Relaxed structures from a DFT study of a free-standing (01-12) film of 8 cation layers cut from α (corundum, R-3c) Al2O3; indexed on a 4.8 × 4.8 × 13.0 Å cell, at +2% biaxial strain, bare

They can include metastable forms, forms that only their symmetry keeps from distorting, and reference structures, such as a clean host or a free molecule. Many lattices were held, and may come from another functional. Learned potentials proposed many of the starting structures, and made any amorphous part.

A bulk crystal (Al2O3), relaxed in r2SCAN+rVV10 with the lattice of the film's plane held:
{"group": "C2/c", "cell": {"a": 8.195, "b": 4.845, "c": 5.22, "beta": 123.3}, "sites": [["Al", "8f", 0.1, 0.2505, 0.056], ["O", "4e", 0, 0.0558, 0.25], ["O", "8f", 0.1529, 0.4028, 0.7485]]}

A film (16 Al and 24 O atoms), relaxed in r2SCAN+rVV10:
40
Lattice="4.8446 0 0 0 5.2201 0 0 0 26.3" pbc="T T F"
O 4.05 0.408 7.014
O 3.219 3.018 7.014
Al 4.7 2.099 7.417
Al 2.569 4.709 7.417
O 1.466 0.99 7.892
O 0.957 3.6 7.892
Al 2.404 2.448 8.648
Al 0.019 5.058 8.648
O 4.093 1.723 9.119
O 3.175 4.334 9.119
O 1.676 2.54 10.36
O 0.748 5.15 10.36
Al 0.004 1.778 10.768
Al 2.42 4.388 10.768
O 3.367 0.626 11.461
O 3.902 3.236 11.461
Al 2.426 2.091 12.12
Al 4.842 4.701 12.12
O 0.748 1.316 12.478
O 1.676 3.926 12.478
O 3.17 2.186 13.823
O 4.098 4.796 13.823
Al 0.004 1.411 14.18
Al 2.42 4.021 14.18
O 1.479 0.266 14.839
O 0.944 2.876 14.839
Al 2.427 1.724 15.532
Al 4.842 4.334 15.532
O 4.098 0.962 15.94
O 3.17 3.572 15.94
O 1.671 1.779 17.181
O 0.753 4.389 17.181
Al 4.827 1.054 17.652
Al 2.442 3.664 17.652
O 3.889 2.513 18.408
O 3.38 5.123 18.408
Al 2.277 1.403 18.884
Al 0.146 4.013 18.884
O 0.797 0.484 19.286
O 1.627 3.095 19.286
